Relaxed crystal structures

ThBe2Ge2 (P4/nmm), relaxed in r2SCAN:
{"group": "P4/nmm", "origin": 2, "cell": {"a": 4.254, "c": 9.046}, "sites": [["Th", "2c", 0.25, 0.25, 0.2464], ["Be", "2a", 0.75, 0.25, 0], ["Ge", "2c", 0.25, 0.25, 0.8753], ["Ge", "2b", 0.75, 0.25, 0.5], ["Be", "2c", 0.25, 0.25, 0.6194]]}

Li2ThGe2 (P4/nmm), no spin, relaxed in r2SCAN:
{"group": "P4/nmm", "origin": 2, "cell": {"a": 4.185, "c": 10.721}, "sites": [["Th", "2c", 0.25, 0.25, 0.2594], ["Li", "2a", 0.75, 0.25, 0], ["Ge", "2c", 0.25, 0.25, 0.8477], ["Ge", "2b", 0.75, 0.25, 0.5], ["Li", "2c", 0.25, 0.25, 0.6235]]}

ThScSi (P4/nmm), relaxed in r2SCAN:
{"group": "P4/nmm", "origin": 2, "cell": {"a": 4.217, "c": 8.092}, "sites": [["Th", "2c", 0.25, 0.25, 0.3574], ["Sc", "2a", 0.75, 0.25, 0], ["Si", "2c", 0.25, 0.25, 0.7588]]}

CeTh (P4/nmm), relaxed in r2SCAN:
{"group": "P4/nmm", "origin": 2, "cell": {"a": 3.509, "c": 9.773}, "sites": [["Th", "2c", 0.25, 0.25, 0.129], ["Ce", "2c", 0.25, 0.25, 0.6204]]}

CeTh (P4/nmm), no spin, relaxed in r2SCAN:
{"group": "P4/nmm", "origin": 2, "cell": {"a": 3.472, "c": 9.69}, "sites": [["Th", "2c", 0.25, 0.25, 0.1314], ["Ce", "2c", 0.25, 0.25, 0.617]]}

CeThN2 (P4/nmm), relaxed in r2SCAN:
{"group": "P4/nmm", "origin": 2, "cell": {"a": 3.631, "c": 10.256}, "sites": [["Th", "2c", 0.25, 0.25, 0.1294], ["Ce", "2c", 0.25, 0.25, 0.6204], ["N", "2c", 0.25, 0.25, 0.8738], ["N", "2c", 0.25, 0.25, 0.3738]]}

Ce2ThN (P4/nmm), relaxed in r2SCAN:
{"group": "P4/nmm", "origin": 2, "cell": {"a": 3.57, "c": 14.239}, "sites": [["Ce", "2c", 0.25, 0.25, 0.0862], ["Th", "2c", 0.25, 0.25, 0.744], ["Ce", "2c", 0.25, 0.25, 0.4269], ["N", "2c", 0.25, 0.25, 0.9182]]}

CeThC (P4/nmm), relaxed in r2SCAN:
{"group": "P4/nmm", "origin": 2, "cell": {"a": 3.808, "c": 10.035}, "sites": [["Th", "2c", 0.25, 0.25, 0.126], ["Ce", "2c", 0.25, 0.25, 0.6291], ["C", "2c", 0.25, 0.25, 0.8748]]}
